Relaxed structures: amorphous SiO2/HfO2 with an oxide layer of 50% In and 50% Lu

Each slab has the added oxide between SiO2 below and HfO2 above. Learned potentials melted, quenched and relaxed it. DFT then relaxed only its middle, for up to 12 steps.

A slab (Hf24In4Lu4O108Si24), relaxed in r2SCAN:
164
Lattice="10.5 0 0 0 10.5 0 0 0 29" pbc="T T F"
O 4.016 4.548 5.281
O 1.372 5.433 5.4
O 9.2 5.596 5.353
O 5.059 8.904 5.362
O 6.581 5.103 5.487
O 3.246 7.139 5.461
O 7.426 7.683 5.526
O 5.934 2.507 5.645
O 7.062 10.428 5.599
O 8.515 2.015 5.748
O 2.529 9.743 5.739
O 0.161 3.307 5.921
Si 2.9 5.617 5.868
Si 7.759 6.128 5.935
Si 5.436 4.038 5.952
Si 3.629 8.592 6.032
Si 6.535 8.962 6.028
O 0.315 0.647 6.051
Si 0.003 4.905 6.074
Si 7.073 1.446 6.179
Si 9.963 1.967 6.451
Si 1.467 10.311 6.824
O 2.956 5.472 7.494
O 7.894 6.068 7.546
O 0.84 8.974 7.542
O 5.168 4.098 7.568
O 10.377 5.223 7.673
O 3.792 8.636 7.668
O 6.391 8.9 7.667
O 7.075 1.338 7.797
O 2.117 0.875 7.898
O 5.305 6.587 8.027
O 9.82 1.981 8.071
Si 4.356 5.309 8.292
O 4.625 1.343 8.377
Si 5.158 8.145 8.41
Si 9.157 5.873 8.526
O 9.037 9.999 8.483
Si 8.548 1.034 8.553
Si 10.236 8.883 8.773
O 9.62 7.404 8.895
Si 3.198 1.036 9.029
O 4.111 4.977 9.799
O 8.902 4.984 9.832
O 3.007 10.111 9.817
O 8.082 1.494 10.043
O 5.352 8.226 10.02
O 2.784 2.269 10.101
O 0.359 9.272 10.206
Lu 5.728 1.735 10.314
O 0.852 4.119 10.485
Si 9.9 4.602 11.078
Si 2.032 3.238 11.179
Si 4.538 4.778 11.33
O 5.713 3.658 11.446
Si 3.329 10.021 11.395
O 4.609 0.49 11.52
Si 8.759 1.706 11.559
Si 5.13 7.833 11.604
Si 0.366 9.808 11.736
O 9.918 0.643 11.763
O 9.198 3.26 11.758
O 3.137 4.214 11.932
O 4.995 6.224 11.879
O 3.698 8.526 11.961
O 9.998 5.819 12.089
O 1.889 10.255 12.15
O 7.425 1.499 12.404
O 1.342 2.501 12.44
O 6.278 8.398 12.574
O 10.349 8.74 12.795
In 6.733 3.104 13.469
O 5.023 2.025 13.639
Lu 10.099 6.981 13.801
O 7.5 5.005 14.076
Hf 1.262 3.129 14.291
O 0.303 4.836 14.495
In 6.143 9.008 14.481
O 2.626 0.951 14.621
Si 3.928 1.931 14.767
O 3.153 3.455 14.797
O 7.604 7.431 15.147
Si 6.788 5.966 15.16
O 5.194 6.085 15.188
In 2.391 9.469 15.197
O 7.8 2.677 15.327
O 0.987 7.939 15.345
O 4.339 8.82 15.497
O 7.353 10.219 15.534
O 0.307 2.423 15.848
Lu 9.182 4.275 15.815
O 4.673 1.862 16.182
Lu 3.987 4.728 16.286
Hf 7.662 1.223 16.617
O 7.294 5.509 16.662
O 9.754 6.209 16.923
O 2.607 6.271 17.125
Hf 7.998 7.421 17.369
Hf 0.847 7.455 17.428
In 4.195 7.746 17.411
O 2.358 9.007 17.401
O 5.524 3.807 17.518
O 9.595 8.653 17.578
O 9.343 0.924 17.71
O 2.5 1.173 17.73
O 2.612 3.642 17.664
O 9.611 3.626 17.746
O 6.199 8.388 17.659
Hf 0.707 2.262 17.933
O 6.312 1.015 18.097
Hf 4.318 2.153 18.134
O 4.477 6.006 18.746
O 0.824 6.097 19.046
O 7.864 6.247 19.035
Hf 6.183 4.841 19.076
Hf 2.593 5.025 19.112
Hf 9.684 9.985 19.128
Hf 2.481 10.185 19.13
Hf 9.539 4.966 19.154
Hf 5.91 9.859 19.165
O 0.725 0.817 19.405
O 4.273 0.681 19.495
O 4.188 8.731 19.493
O 0.829 8.766 19.522
O 0.842 3.585 19.592
O 7.79 3.71 19.644
O 7.821 9.189 19.59
O 4.29 3.588 19.679
O 2.544 4.761 21.245
O 6.046 4.762 21.244
O 9.544 4.761 21.244
O 2.543 10.014 21.257
O 6.046 10.012 21.255
O 9.542 10.013 21.259
O 2.544 2.232 21.444
O 6.042 2.234 21.445
O 9.543 2.234 21.446
O 2.544 7.487 21.449
O 6.043 7.486 21.448
O 9.544 7.486 21.45
Hf 0.794 3.348 21.726
Hf 4.293 3.347 21.728
Hf 7.792 3.348 21.727
Hf 0.794 8.601 21.741
Hf 4.294 8.599 21.739
Hf 7.794 8.6 21.74
Hf 2.543 0.764 22.839
Hf 6.043 0.762 22.838
Hf 9.542 0.766 22.84
Hf 2.543 6.009 22.831
Hf 6.043 6.009 22.831
Hf 9.543 6.008 22.831
O 0.793 4.713 23.201
O 4.295 4.713 23.201
O 7.796 4.714 23.201
O 0.794 9.967 23.216
O 4.298 9.965 23.213
O 7.792 9.967 23.215
O 0.794 1.909 23.256
O 4.292 1.907 23.259
O 7.791 1.909 23.257
O 0.794 7.153 23.26
O 4.292 7.153 23.261
O 7.791 7.154 23.26

A slab (Hf24In4Lu4O108Si24), relaxed in r2SCAN:
164
Lattice="10.5 0 0 0 10.5 0 0 0 29" pbc="T T F"
O 6.726 3.791 5.081
O 4.233 2.712 5.151
O 1.91 1.123 5.541
O 9.252 4.657 5.577
O 4.84 5.424 5.745
Si 5.255 3.833 5.766
O 0.233 6.815 5.894
O 0.331 9.541 5.916
Si 3.357 1.663 6.067
Si 7.985 3.82 6.109
O 4.16 0.255 6.295
O 8.288 2.269 6.428
O 8.543 8.26 6.37
Si 10.364 5.351 6.533
Si 10.164 8.204 6.529
Si 1.011 0.326 6.642
O 1.026 4.237 6.676
O 6.202 9.382 6.769
O 4.175 7.852 6.901
Si 4.406 6.244 7.111
Si 4.647 9.438 7.148
O 10.489 1.35 7.347
O 2.946 2.609 7.348
O 5.408 3.419 7.363
Si 7.622 9.087 7.423
O 7.623 4.59 7.499
O 3.037 5.492 7.501
Si 8.918 1.454 7.666
Si 2.288 4.052 7.677
O 8.337 10.475 7.759
O 1.908 10.267 7.866
O 9.9 5.67 8.065
O 10.433 8.205 8.143
O 5.475 5.844 8.319
Si 6.268 4.406 8.352
O 4.267 9.809 8.689
O 7.386 8.302 8.808
O 8.599 2.178 9.063
Si 10.288 6.881 9.071
O 1.626 3.903 9.201
Si 2.835 10.418 9.187
O 6.624 3.628 9.744
O 2.979 1.367 9.76
O 4.202 4.46 9.896
O 1.088 6.361 9.922
Si 7.548 2.395 10.24
O 9.208 7.216 10.235
Si 7.672 7.726 10.285
Si 1.078 4.813 10.446
O 2.429 9.433 10.431
O 6.895 0.954 10.541
O 6.727 6.559 10.79
O 10.024 4.511 10.916
In 4.77 6.058 10.866
Lu 3.506 2.9 10.952
O 7.488 9.005 11.298
O 4.902 10.023 11.379
Si 3.518 9.102 11.578
Si 6.515 10.249 11.554
O 8.132 2.901 11.7
O 1.991 4.419 11.735
O 3.756 7.554 11.715
O 5.295 2.326 12.233
Si 9.255 4.028 12.263
O 4.745 4.978 12.823
O 2.788 1.956 12.879
O 8.118 4.968 13.022
O 3.14 9.736 13.041
O 6.564 0.092 13.155
O 10.28 3.493 13.348
Hf 6.465 3.606 13.271
Hf 4.377 0.946 13.436
Lu 1.791 3.56 13.725
Si 4.496 5.602 14.307
O 7.311 2.373 14.384
O 4.448 7.157 14.564
Hf 7.909 0.457 14.731
O 8.8 9.104 14.728
O 4.622 2.383 14.911
Lu 8.2 6.284 14.853
Lu 2.998 8.644 14.889
O 3.103 4.963 14.98
O 5.91 4.964 14.957
O 10.183 6.608 14.958
O 9.64 1.288 15.21
O 1.138 9.721 15.231
O 4.43 10.152 15.348
O 2.174 2.141 15.729
Hf 10.235 8.357 15.868
Si 3.693 2.413 16.226
O 6.772 0.385 16.32
Hf 0.575 0.873 16.328
O 8.179 4.671 16.263
O 1.934 7.453 16.387
Si 5.266 0.011 16.705
O 8.286 7.481 16.769
In 6.247 4.569 17.046
Hf 2.739 5.787 16.961
O 4.319 1.268 17.286
O 3.89 3.654 17.271
O 4.716 6.064 17.417
In 9.689 4.269 17.518
O 10.316 9.804 17.479
O 0.219 2.358 17.666
O 1.136 4.988 17.805
O 5.312 9.488 17.937
Si 8.131 7.017 18.317
O 6.335 2.936 18.384
O 9.525 6.22 18.622
O 6.872 6.027 18.654
O 2.842 6.411 19.091
Hf 4.365 2.583 19.178
O 7.918 8.377 19.23
O 2.52 2.15 19.278
O 8.957 3.286 19.251
Hf 4.858 6.243 19.418
O 7.883 0.45 19.531
In 9.68 9.672 19.45
Hf 0.661 2.596 19.628
Hf 0.89 6.243 19.652
Hf 6.291 9.633 19.666
Hf 7.468 2.325 19.895
O 5.37 1.047 20.128
O 4.819 4.35 20.138
O 0.143 7.994 20.216
O 5.224 8.005 20.238
O 10.441 0.907 20.263
O 0.378 4.466 20.322
O 1.313 2.689 21.87
O 6.563 2.692 21.869
O 1.31 6.18 21.871
O 6.562 6.182 21.871
O 1.309 9.681 21.867
O 6.559 9.685 21.866
O 4.035 2.682 22.07
O 9.284 2.684 22.064
O 4.033 6.18 22.07
O 9.283 6.183 22.067
O 4.03 9.678 22.064
O 9.282 9.684 22.058
Hf 10.396 0.933 22.349
Hf 5.144 0.93 22.351
Hf 5.15 4.432 22.357
Hf 10.399 4.433 22.354
Hf 5.145 7.93 22.353
Hf 10.396 7.932 22.35
Hf 7.81 9.682 23.449
Hf 2.561 2.679 23.457
Hf 7.811 2.682 23.453
Hf 2.559 6.177 23.459
Hf 7.811 6.183 23.456
Hf 2.558 9.676 23.454
O 1.262 0.934 23.823
O 6.514 0.936 23.823
O 1.266 4.432 23.831
O 6.517 4.435 23.833
O 1.262 7.929 23.826
O 6.514 7.937 23.824
O 3.703 0.924 23.877
O 8.955 0.93 23.874
O 3.709 4.428 23.883
O 8.958 4.431 23.877
O 3.704 7.93 23.881
O 8.955 7.936 23.875

A slab (Hf24In4Lu4O108Si24), relaxed in r2SCAN:
164
Lattice="10.5 0 0 0 10.5 0 0 0 29" pbc="T T F"
O 2.177 1.953 5.026
O 4.917 3.121 5.288
O 10.025 1.533 5.444
O 7.594 2.522 5.54
O 1.139 9.95 5.546
O 7.888 10.375 5.673
Si 1.027 1.058 5.804
Si 3.613 2.255 5.799
O 4.228 0.771 5.973
Si 8.544 1.323 6.088
Si 6.32 3.353 6.125
O 6.665 4.953 6.132
O 7.317 7.693 6.07
O 0.892 7.412 6.284
O 9.104 5.886 6.405
O 3.289 8.769 6.424
O 0.946 4.78 6.627
Si 1.653 8.799 6.593
Si 7.544 6.204 6.712
Si 7.343 9.203 6.673
Si 0.102 6.146 6.934
Si 4.272 9.977 6.942
O 3.107 3.1 7.099
O 5.803 9.532 7.064
O 1.308 1.248 7.409
O 6.145 2.661 7.603
Si 2.081 4.221 7.634
O 8.712 1.345 7.733
O 3.034 5.487 7.989
O 8.376 9.32 7.953
O 1.35 9.315 8.134
O 3.615 0.023 8.327
O 7.179 6.339 8.291
Si 2.012 0.276 8.521
O 10.498 6.438 8.514
Si 8.544 0.18 8.857
O 5.127 4.442 9
Si 5.839 3.027 9.152
O 1.597 3.841 9.22
Si 4.008 5.543 9.242
O 4.787 6.941 9.307
Si 6.37 6.813 9.592
O 9.828 0.061 9.771
O 7.206 0.33 9.751
O 1.78 0.932 9.942
O 4.894 2.044 10.045
O 7.189 3.273 9.988
O 9.043 4.963 10.03
Si 10.074 6.188 10.044
O 6.696 8.293 10.06
O 3.299 5.269 10.649
O 9.382 7.499 10.718
Si 0.394 0.745 10.771
Si 1.873 4.487 10.755
O 6.697 5.776 10.842
Si 6.732 9.701 10.812
Si 7.782 4.474 10.88
O 0.797 5.701 10.967
O 5.24 10.169 11.325
Si 5.12 1.345 11.498
O 10.325 2.043 11.451
O 0.861 10.061 11.775
O 7.882 9.434 11.92
Si 8.732 8.052 12.094
O 6.506 1.676 12.188
O 1.977 3.685 12.175
O 8.145 4.113 12.405
O 3.858 1.463 12.538
O 7.954 6.964 12.981
O 5.123 4.444 13.132
In 5.978 6.292 13.237
O 9.903 8.425 13.171
Si 0.421 9.709 13.287
Lu 3.81 9.776 13.317
Lu 10.454 2.733 13.37
O 5.067 8.102 13.41
In 6.807 3.054 13.634
Hf 3.514 3.247 13.767
O 10.221 0.526 13.899
O 1.834 9.193 13.892
O 1.726 2.632 14.561
O 5.184 2.292 14.743
O 8.664 2.677 14.785
Lu 8.855 7.346 15.058
O 6.662 6.424 15.329
O 10.222 5.763 15.409
O 7.461 9.101 15.353
O 3.824 9.655 15.406
In 5.514 8.409 15.571
Lu 9.002 0 15.694
O 3.662 4.156 15.656
O 3.292 7.053 15.672
O 10.439 8.823 15.691
Hf 1.989 8.615 15.937
O 6.93 3.913 16.307
Si 8.247 2.926 16.366
O 7.504 1.496 16.735
In 1.578 2.492 16.66
Hf 5.021 2.903 16.684
O 10.456 1.22 16.753
O 3.465 1.626 16.841
Hf 3.272 5.698 17.117
O 9.285 3.777 17.259
Hf 10.402 5.484 17.298
Hf 6.696 5.778 17.287
O 8.61 6.816 17.333
O 1.652 4.445 17.404
O 1.488 7.08 17.382
O 5.315 7.296 17.413
O 4.998 4.701 17.727
O 1.976 9.698 17.704
O 8.751 9.803 17.885
O 5.303 9.935 18.049
Hf 3.552 0.435 18.503
Hf 7.075 0.448 18.579
Hf 10.426 0.445 18.628
O 5.37 1.973 18.579
O 1.699 1.709 18.771
O 8.775 1.633 18.982
Hf 8.783 7.923 19.106
O 3.351 6.39 19.213
Hf 1.792 7.953 19.201
O 10.373 6.332 19.308
O 6.963 6.358 19.294
Hf 5.28 8.122 19.256
O 0.036 8.994 19.471
O 3.481 9.027 19.594
O 7.085 9.001 19.571
O 3.486 3.688 20.245
O 7.017 3.689 20.244
O 10.495 3.691 20.247
O 3.581 1.141 20.446
O 6.85 1.122 20.499
O 0.067 1.164 20.558
Hf 1.737 2.693 20.67
Hf 5.249 2.711 20.651
Hf 8.76 2.711 20.723
O 1.719 7.131 21.087
O 5.221 7.13 21.081
O 8.733 7.127 21.085
Hf 3.491 5.597 21.284
Hf 6.995 5.594 21.283
Hf 10.491 5.593 21.285
O 1.74 4.608 21.782
O 5.241 4.611 21.78
O 8.739 4.604 21.791
O 1.724 9.701 21.763
O 5.229 9.703 21.752
O 8.724 9.697 21.766
Hf 3.471 0.302 22.3
Hf 6.972 0.302 22.312
Hf 10.47 0.3 22.311
O 1.729 1.638 22.466
O 5.228 1.638 22.468
O 8.73 1.634 22.484
Hf 1.726 8.034 22.892
Hf 5.227 8.038 22.887
Hf 8.73 8.03 22.893
O 3.48 6.783 23.024
O 6.98 6.785 23.021
O 10.481 6.779 23.03
O 3.482 9.225 23.604
O 6.97 9.223 23.612
O 10.476 9.22 23.612

A slab (Hf24In4Lu4O108Si24), relaxed in r2SCAN:
164
Lattice="10.5 0 0 0 10.5 0 0 0 29" pbc="T T F"
O 4.544 0.043 5.341
O 7.251 0.693 5.257
O 0.292 7.362 5.288
O 1.915 9.595 5.413
O 9.718 9.804 5.373
O 3.735 7.748 5.482
O 5.562 2.706 5.731
O 0.119 4.393 5.706
Si 5.759 1.071 5.894
Si 0.486 8.895 5.857
Si 3.477 9.357 5.863
Si 8.717 0.44 5.989
O 9.642 1.796 5.987
O 4.323 5.068 5.987
Si 0.344 5.976 6.184
Si 3.5 6.407 6.444
Si 5.507 4.121 6.603
Si 10.071 3.192 6.7
O 6.832 5.11 6.734
O 1.92 6.02 6.662
O 9.479 6.137 7.114
O 5.866 0.78 7.49
O 8.721 3.647 7.465
O 0.529 8.757 7.492
O 3.595 9.379 7.491
O 8.28 10.356 7.46
Si 8.234 5.179 7.601
O 0.654 3.058 7.916
O 4.152 6.838 7.871
O 6.113 8.684 7.877
O 5.189 3.599 8.111
Si 6.819 10.139 8.144
Si 4.563 8.34 8.295
O 0.574 0.648 8.488
Si 0.458 9.596 8.864
O 7.905 5.646 9.12
Si 0.585 2.089 9.201
Si 5.196 3.519 9.709
O 1.702 9.001 9.691
O 4.302 8.552 9.844
O 9.688 9.368 9.802
O 6.881 10.287 9.763
O 9.757 2.378 10.055
O 1.801 2.208 10.232
O 6.684 3.019 10.19
O 4.269 2.352 10.322
O 4.819 4.895 10.521
Si 3.001 9.097 10.598
Si 8.289 5.827 10.691
O 8.861 7.292 11.004
O 3.197 0.105 11.085
Si 3.04 1.711 11.133
O 9.396 4.736 11.125
Si 9.418 8.757 11.268
Si 6.771 10.073 11.382
Si 9.651 3.183 11.476
O 7.004 5.733 11.643
Si 6.735 2.528 11.744
O 2.8 8.092 11.863
O 5.825 8.948 11.942
O 8.35 9.824 11.93
O 6.298 1.004 12.036
Si 5.548 5.131 11.983
O 8.285 2.55 12.196
O 0.243 8.712 12.211
O 0.222 2.723 12.53
O 5.811 3.594 12.553
O 2.98 2.027 12.728
Si 1.453 7.712 12.747
O 1.002 6.209 12.878
O 4.842 5.976 13.16
Lu 9.691 1.134 13.599
Lu 4.72 8.322 13.564
Si 2.742 1.031 14.036
O 3.987 10.429 14.043
O 1.24 0.442 14.109
O 1.984 8.098 14.23
O 6.378 8.351 14.76
O 9.36 9.712 14.88
O 9.059 2.376 15.031
Lu 1.113 5.848 14.977
O 6.166 3.151 15.209
In 4.979 4.893 15.182
In 5.128 1.375 15.328
O 3.06 1.765 15.498
Lu 0.812 9.289 15.549
O 3.113 5.61 15.617
O 9.721 5.11 15.764
O 6.794 5.595 15.838
Hf 8.113 3.85 15.911
Hf 7.733 9.125 15.852
O 6.67 0.303 16.025
O 0.525 7.379 16.409
O 8.104 7.62 17.297
O 4.822 7.437 17.531
O 1.136 10.2 17.492
O 4.747 2.142 17.587
O 8.3 2.416 17.554
O 4.883 4.825 17.587
O 4.377 10.136 17.567
O 1.144 2.261 17.667
O 1.196 5.147 17.685
In 3.116 6.132 17.714
Hf 9.91 6.186 17.67
O 8.467 10.187 17.677
O 8.205 4.966 17.77
Hf 6.444 6.254 17.835
Hf 2.967 1.137 17.901
In 6.556 1.059 18
Hf 9.966 1.196 18.071
O 2.755 7.834 18.968
O 10.057 7.808 19.047
Hf 4.669 8.859 19.028
Hf 4.759 3.614 19.187
Hf 1.245 3.75 19.181
Hf 8.225 8.852 19.187
Hf 1.205 9.021 19.232
Hf 8.208 3.675 19.306
O 6.532 7.766 19.312
O 2.982 2.54 19.358
O 9.952 2.546 19.53
O 6.51 2.556 19.499
O 3.013 5.021 19.623
O 6.463 5.091 19.634
O 9.971 5.095 19.601
O 6.465 10.219 19.584
O 2.854 10.372 19.612
O 10.023 10.375 19.662
O 1.221 3.93 21.298
O 4.721 3.928 21.296
O 8.218 3.931 21.299
O 1.223 9.181 21.296
O 4.72 9.178 21.297
O 8.218 9.181 21.294
O 1.221 1.207 21.491
O 4.72 1.204 21.492
O 8.22 1.207 21.491
O 1.22 6.456 21.49
O 4.72 6.453 21.491
O 8.219 6.455 21.491
Hf 2.969 0.09 21.782
Hf 6.47 0.09 21.782
Hf 9.97 0.093 21.778
Hf 2.969 5.339 21.78
Hf 6.469 5.339 21.782
Hf 9.969 5.341 21.782
Hf 1.222 2.676 22.882
Hf 4.721 2.675 22.88
Hf 8.22 2.675 22.882
Hf 1.221 7.926 22.878
Hf 4.72 7.923 22.881
Hf 8.22 7.926 22.878
O 9.969 9.219 23.248
O 2.97 1.526 23.309
O 6.471 1.526 23.308
O 9.97 1.528 23.306
O 2.971 3.967 23.253
O 6.468 3.966 23.254
O 9.97 3.969 23.255
O 2.969 6.775 23.305
O 6.47 6.776 23.307
O 9.97 6.779 23.306
O 2.969 9.216 23.254
O 6.471 9.217 23.253

A slab (Hf24In4Lu4O108Si24), relaxed in r2SCAN:
164
Lattice="10.5 0 0 0 10.5 0 0 0 29" pbc="T T F"
O 6.674 5.241 5.118
O 9.338 4.465 5.259
O 8.583 6.984 5.348
O 5.724 2.921 5.362
O 5.652 0.36 5.492
O 0.932 2.723 5.635
O 3.814 4.537 5.573
O 0.122 8.522 5.59
O 7.84 9.416 5.586
Si 8.158 5.497 5.748
O 5.369 8.294 5.738
O 1.144 0.239 5.833
Si 5.435 4.437 5.817
O 3.397 1.702 5.925
O 3.029 6.829 5.954
Si 9.041 8.372 6.004
Si 5.002 1.686 6.108
Si 0.051 3.935 6.213
Si 6.322 9.556 6.152
Si 1.845 1.586 6.335
O 1.177 5.092 6.435
Si 1.333 9.261 6.436
Si 2.759 5.348 6.536
O 2.973 9.179 6.479
Si 4.019 7.942 6.57
O 5.596 4.886 7.379
O 8.157 5.403 7.375
O 9.838 3.473 7.607
O 8.956 8.503 7.626
O 5.412 1.902 7.653
O 6.14 9.698 7.77
O 1.737 1.59 7.955
O 4.577 7.365 8.006
O 0.969 8.95 7.993
O 3.217 5.222 8.118
Si 8.679 4.283 8.426
Si 4.744 5.787 8.432
Si 9.995 9.21 8.638
O 9.903 0.354 8.688
O 7.448 3.324 8.884
Si 6.208 2.331 8.985
Si 0.771 1.232 9.199
Si 5.795 9.991 9.353
O 6.739 0.902 9.611
O 9.325 4.766 9.806
O 0.153 2.485 9.946
O 5.19 5.63 9.949
O 4.295 10.394 9.867
O 5.201 3.008 10.023
O 9.656 8.766 10.116
O 1.73 0.451 10.253
O 6.569 9.026 10.347
Si 10.216 3.805 10.788
Lu 8.266 10.097 10.784
Si 5.306 4.35 10.946
Si 3.141 0.185 11.025
O 0.954 4.626 11.301
O 6.622 4.496 11.834
O 4.009 4.169 11.903
O 2.96 9.344 11.938
O 3.519 1.474 12.003
O 9.288 3.134 11.966
O 0.483 9.518 12.652
Si 3.642 2.888 12.859
O 8.482 10.449 12.851
O 1.756 7.1 13.046
Si 1.878 8.695 13
In 1.319 5.098 13.215
Si 9.979 10.409 13.53
Si 9.538 2.873 13.563
O 10.396 1.474 13.74
O 2.396 3.376 13.721
In 6.683 4.053 13.784
O 4.951 2.785 13.929
O 8.025 2.556 14.193
O 10.171 4.208 14.194
O 6.422 8.727 14.368
O 2.265 9.218 14.495
Lu 7.225 0.2 14.729
O 6.159 5.865 14.783
O 9.677 9.694 14.958
Si 6.407 7.449 15.284
O 5.173 0.435 15.619
Lu 3.805 9.315 15.901
In 4.722 2.334 16.055
O 4.929 7.444 16.127
In 0.632 9.309 16.273
O 7.58 7.421 16.398
O 6.314 3.816 16.476
O 3.567 4.037 16.515
O 8.011 0.537 16.557
Hf 4.983 5.434 16.576
O 2.228 0.152 16.799
O 2.024 7.911 16.925
O 6.27 5.778 18.118
O 9.604 9.123 18.076
Hf 7.495 3.854 18.199
O 4.085 2.055 18.282
O 9.081 2.469 18.344
Hf 7.976 0.489 18.418
O 6.619 2.015 18.357
O 8.819 5.584 18.383
O 3.703 5.857 18.39
Hf 7.701 7.387 18.375
O 4.105 9.221 18.361
O 6.888 9.247 18.493
Lu 2.693 3.774 18.554
Hf 2.803 0.458 18.656
Hf 2.646 7.674 18.755
O 1.52 1.879 19.132
O 0.826 4.262 19.396
O 1.713 9.483 19.486
O 0.933 7.129 19.632
Hf 10.281 2.436 19.898
O 6.349 3.994 19.881
Hf 10.07 5.666 19.947
Hf 10.35 9.035 19.914
Hf 5.356 2.111 19.966
Hf 5.124 5.723 19.956
O 6.364 7.356 20.029
Hf 5.436 9.236 19.972
O 9.439 0.453 20.2
O 6.514 0.456 20.282
O 8.99 7.515 20.343
O 3.962 0.466 20.429
O 3.844 3.946 20.377
O 9.029 3.961 20.523
O 3.873 7.476 20.459
O 5.03 2.204 22.077
O 10.282 2.212 22.082
O 5.024 5.707 22.073
O 10.276 5.721 22.079
O 5.032 9.203 22.08
O 10.284 9.227 22.089
O 2.501 2.211 22.274
O 7.751 2.211 22.278
O 2.495 5.71 22.265
O 7.748 5.717 22.272
O 2.502 9.213 22.277
O 7.754 9.215 22.284
Hf 3.617 0.461 22.561
Hf 8.87 0.466 22.573
Hf 3.611 3.961 22.554
Hf 8.861 3.966 22.559
Hf 3.615 7.46 22.556
Hf 8.866 7.465 22.568
Hf 1.028 2.214 23.667
Hf 6.277 2.209 23.665
Hf 1.027 5.714 23.662
Hf 6.273 5.71 23.66
Hf 1.033 9.215 23.672
Hf 6.278 9.208 23.669
O 4.981 0.457 24.038
O 4.976 3.961 24.031
O 10.227 3.973 24.033
O 4.98 7.453 24.034
O 10.235 7.469 24.042
O 2.176 0.466 24.089
O 7.423 0.462 24.095
O 10.233 0.473 24.053
O 2.171 3.965 24.084
O 7.418 3.962 24.084
O 2.177 7.46 24.083
O 7.423 7.458 24.093

A slab (Hf24In4Lu4O108Si24), relaxed in r2SCAN:
164
Lattice="10.5 0 0 0 10.5 0 0 0 29" pbc="T T F"
O 9.456 5.36 5.271
O 6.75 5.894 5.293
O 4.896 7.964 5.267
O 4.37 0.25 5.567
O 0.571 7.324 5.567
O 1.628 4.806 5.653
O 4.18 5.397 5.725
O 2.514 9.02 5.668
Si 5.356 6.507 5.886
O 6.089 2.103 6.034
O 3.513 2.834 6.012
Si 0.357 5.767 6.006
Si 4.083 9.208 5.991
O 0.042 10.028 6.021
Si 8.049 5.33 6.098
Si 1.043 8.726 6.228
Si 3.06 4.377 6.326
Si 4.574 1.642 6.385
O 7.927 3.803 6.606
O 8.487 1.21 6.803
Si 7.349 2.369 7.014
Si 9.803 0.37 7.225
O 8.207 6.273 7.418
O 5.62 6.753 7.468
O 0.142 5.611 7.627
O 4.476 9.098 7.572
O 1.114 8.47 7.82
O 0.369 1.413 7.93
O 2.906 4.525 7.949
O 4.504 1.344 7.99
Si 4.758 7.742 8.406
O 9.441 9.755 8.354
Si 9.351 6.058 8.532
O 6.78 2.412 8.551
O 3.315 7.041 8.572
Si 0.017 8.71 8.978
Si 5.534 1.596 9.196
Si 3.029 5.571 9.206
O 9.735 7.389 9.401
Si 0.427 0.981 9.559
O 9.014 4.936 9.607
O 5.907 0.165 9.841
O 5.612 7.637 9.793
O 0.638 9.866 9.984
O 1.755 1.651 10.167
O 4.246 5.039 10.188
O 1.751 5.816 10.2
O 9.641 1.674 10.302
O 4.883 2.508 10.348
Si 4.275 3.732 11.166
Si 8.804 5.251 11.184
Si 6.294 7.334 11.24
O 7.584 6.338 11.257
O 3.991 9.377 11.34
Si 5.431 10.016 11.262
O 2.695 3.549 11.55
Si 1.254 6.363 11.644
Si 1.871 2.158 11.694
O 6.612 8.887 11.717
Si 9.447 2.357 11.794
O 8.605 3.775 11.806
O 10.132 5.991 11.796
O 1.251 7.939 12.019
O 0.466 2.681 12.293
O 5.314 6.641 12.349
O 5.696 0.647 12.392
O 2.641 1.14 12.653
O 4.824 3.713 12.708
O 8.807 1.326 12.793
O 1.919 5.809 13.016
Lu 2.771 9.389 13.062
Lu 7.397 0.107 13.54
In 4.532 1.77 13.805
Lu 10.345 7.434 13.809
O 8.551 8.626 13.784
In 3.131 4.512 13.869
Si 5.218 6.906 13.953
O 4.406 8.252 14.171
O 9.793 5.656 14.596
O 3.793 0.041 14.655
O 6.727 6.866 14.653
O 1.162 8.873 14.744
O 6.384 1.557 14.82
O 4.545 5.702 14.827
Si 7.68 8.148 15.077
O 3.234 2.974 15.187
O 6.727 9.427 15.35
O 6.763 4.081 15.751
In 8.896 4.554 15.941
Hf 4.767 9.572 16.04
O 8.739 7.805 16.213
O 8.757 2.588 16.56
Hf 5.746 5.555 16.649
Hf 1.478 9.24 16.645
Hf 6.645 2.154 16.703
O 3.253 8.304 16.78
O 5.548 7.523 16.942
In 2.471 2.277 16.995
O 2.726 0.253 17.097
O 5.21 0.733 17.136
O 10.303 5.403 17.568
O 0.227 0.108 17.688
O 7.603 5.751 17.687
O 4.029 5.553 17.779
O 7.715 0.777 17.862
Hf 9.205 7.141 18.044
O 0.487 8.098 18.014
O 0.782 2.908 18.07
Hf 9.549 1.679 18.206
O 6.045 3.67 18.256
Hf 4.092 7.604 18.489
O 3.556 2.616 18.724
O 5.387 9.038 18.979
Lu 3.918 0.328 19.15
Hf 0.302 4.525 19.249
O 8.5 8.529 19.212
O 2.596 8.775 19.243
O 9.006 3.337 19.35
Hf 4.017 4.373 19.413
Hf 7.428 4.653 19.416
Hf 7.2 10.043 19.39
Hf 0.675 9.681 19.514
O 2.189 5.3 19.739
O 9.28 0.512 19.91
O 1.908 0.665 19.94
O 5.627 5.742 19.901
O 9.178 5.877 19.86
O 5.798 0.897 20.002
O 0.4 4.636 21.542
O 3.907 4.637 21.544
O 7.401 4.633 21.545
O 0.4 9.886 21.541
O 3.91 9.886 21.543
O 7.401 9.884 21.546
O 0.399 1.91 21.734
O 3.902 1.911 21.736
O 7.399 1.909 21.742
O 0.402 7.161 21.733
O 3.904 7.161 21.737
O 7.402 7.16 21.739
Hf 2.152 0.797 22.025
Hf 5.651 0.794 22.03
Hf 9.149 0.794 22.028
Hf 2.152 6.047 22.025
Hf 5.653 6.044 22.029
Hf 9.151 6.045 22.027
Hf 0.401 3.381 23.123
Hf 3.902 3.38 23.126
Hf 7.401 3.38 23.129
Hf 0.403 8.631 23.124
Hf 3.905 8.631 23.126
Hf 7.404 8.63 23.128
O 2.15 2.233 23.549
O 2.151 4.673 23.495
O 5.651 4.671 23.502
O 9.15 4.673 23.5
O 2.153 9.923 23.494
O 5.652 9.921 23.504
O 9.152 9.923 23.501
O 5.649 2.23 23.556
O 9.152 2.232 23.553
O 2.153 7.483 23.551
O 5.653 7.48 23.555
O 9.155 7.482 23.551
